Relaxed structures: Ca2CoNiN2

In Ca2CoNiN2, one N atom in 8 was replaced by C, O or P. All runs used one cell of 24 atoms, in which the atoms and the lattice relaxed.

Ca2CoNiN2 (P42/mnm), spin-polarized, relaxed in r2SCAN:
{"group": "P4_2/mnm", "cell": {"a": 5.002, "c": 7.047}, "sites": [["Ca", "4d", 0, 0.5, 0.25], ["Co", "2b", 0, 0, 0.5], ["N", "4f", 0.2472, 0.7528, 0.5], ["Ni", "2a", 0, 0, 0]]}

Ca2CoNiN2 (P42/mnm), spin-polarized, relaxed in PBEsol:
{"group": "P4_2/mnm", "cell": {"a": 4.94, "c": 7.018}, "sites": [["Ca", "4d", 0, 0.5, 0.25], ["Co", "2b", 0, 0, 0.5], ["N", "4f", 0.2472, 0.7528, 0.5], ["Ni", "2a", 0, 0, 0]]}

C substituting for N in Ca2CoNiN2 (P42/mnm), 1 in 8, spin-polarized, relaxed in r2SCAN:
{"group": "Imm2", "cell": {"a": 7.082, "b": 14.162, "c": 7.089}, "sites": [["C", "2a", 0, 0, 0.2518], ["Ca", "8e", 0.2467, 0.3735, 0.7507], ["Ca", "8e", 0.2493, 0.1244, 0.7496], ["Co", "2a", 0, 0, 0.4973], ["Co", "2b", 0, 0.5, 0.5003], ["Co", "4d", 0, 0.2498, 0.0008], ["N", "2a", 0, 0, 0.7468], ["N", "2b", 0, 0.5, 0.2529], ["N", "2b", 0, 0.5, 0.7473], ["N", "8e", 0.2471, 0.2497, 0.0002], ["Ni", "2a", 0, 0, 0.002], ["Ni", "2b", 0, 0.5, 0.9996], ["Ni", "4d", 0, 0.25, 0.4992]]}

C substituting for N in Ca2CoNiN2 (P42/mnm), 1 in 8, spin-polarized, relaxed in PBEsol:
{"group": "Imm2", "cell": {"a": 6.992, "b": 14.075, "c": 7.016}, "sites": [["C", "2a", 0, 0, 0.2524], ["Ca", "8e", 0.2467, 0.3737, 0.7507], ["Ca", "8e", 0.2492, 0.1242, 0.7499], ["Co", "2a", 0, 0, 0.4962], ["Co", "2b", 0, 0.5, 0.5004], ["Co", "4d", 0, 0.2495, 0.0014], ["N", "2a", 0, 0, 0.7453], ["N", "2b", 0, 0.5, 0.2531], ["N", "2b", 0, 0.5, 0.747], ["N", "8e", 0.2471, 0.2498, 0.0004], ["Ni", "2a", 0, 0, 0.0007], ["Ni", "2b", 0, 0.5, 0.9999], ["Ni", "4d", 0, 0.2498, 0.4991]]}

O substituting for N in Ca2CoNiN2 (P42/mnm), 1 in 8, spin-polarized, relaxed in r2SCAN:
{"group": "Imm2", "cell": {"a": 7.05, "b": 13.995, "c": 7.147}, "sites": [["Ca", "8e", 0.2483, 0.1246, 0.2481], ["Ca", "8e", 0.2496, 0.1246, 0.7511], ["Co", "2a", 0, 0, 0.5068], ["Co", "2b", 0, 0.5, 0.5002], ["Co", "4d", 0, 0.2504, 0.9999], ["N", "2a", 0, 0, 0.748], ["N", "2b", 0, 0.5, 0.2535], ["N", "2b", 0, 0.5, 0.7475], ["N", "8e", 0.2474, 0.2508, 0.9995], ["Ni", "2a", 0, 0, 0.9956], ["Ni", "2b", 0, 0.5, 0.0005], ["Ni", "4d", 0, 0.2485, 0.4993], ["O", "2a", 0, 0, 0.2547]]}

O substituting for N in Ca2CoNiN2 (P42/mnm), 1 in 8, spin-polarized, relaxed in PBEsol:
{"group": "Imm2", "cell": {"a": 6.975, "b": 13.937, "c": 7.048}, "sites": [["Ca", "8e", 0.249, 0.3745, 0.7494], ["Ca", "8e", 0.249, 0.1249, 0.751], ["Co", "2a", 0, 0, 0.493], ["Co", "2b", 0, 0.5, 0.5], ["Co", "4d", 0, 0.2497, 0.0003], ["N", "2a", 0, 0, 0.2519], ["N", "2b", 0, 0.5, 0.2525], ["N", "2b", 0, 0.5, 0.7467], ["N", "8e", 0.2474, 0.2505, 0.0002], ["Ni", "2a", 0, 0, 0.0057], ["Ni", "2b", 0, 0.5, 0.9995], ["Ni", "4d", 0, 0.2485, 0.5], ["O", "2a", 0, 0, 0.748]]}

P substituting for N in Ca2CoNiN2 (P42/mnm), 1 in 8, spin-polarized, relaxed in r2SCAN (doubtful):
{"group": "Imm2", "cell": {"a": 7.115, "b": 14.299, "c": 7.368}, "sites": [["Ca", "8e", 0.2296, 0.3662, 0.7512], ["Ca", "8e", 0.247, 0.3757, 0.2491], ["Co", "2a", 0, 0, 0.5198], ["Co", "2b", 0, 0.5, 0.5007], ["Co", "4d", 0, 0.2479, 0.0029], ["N", "2a", 0, 0, 0.7473], ["N", "2b", 0, 0.5, 0.2533], ["N", "2b", 0, 0.5, 0.7472], ["N", "8e", 0.2473, 0.2493, 0.0005], ["Ni", "2a", 0, 0, 0.9794], ["Ni", "2b", 0, 0.5, 0.9993], ["Ni", "4d", 0, 0.2488, 0.4975], ["P", "2a", 0, 0, 0.2492]]}

P substituting for N in Ca2CoNiN2 (P42/mnm), 1 in 8, spin-polarized, relaxed in PBEsol:
{"group": "Imm2", "cell": {"a": 7.02, "b": 14.207, "c": 7.275}, "sites": [["Ca", "8e", 0.2306, 0.366, 0.7517], ["Ca", "8e", 0.2478, 0.3754, 0.2495], ["Co", "2a", 0, 0, 0.5168], ["Co", "2b", 0, 0.5, 0.5017], ["Co", "4d", 0, 0.248, 0.004], ["N", "2a", 0, 0, 0.7448], ["N", "2b", 0, 0.5, 0.2549], ["N", "2b", 0, 0.5, 0.7469], ["N", "8e", 0.2472, 0.2494, 0.0008], ["Ni", "2a", 0, 0, 0.977], ["Ni", "2b", 0, 0.5, 0.0003], ["Ni", "4d", 0, 0.2484, 0.4971], ["P", "2a", 0, 0, 0.247]]}
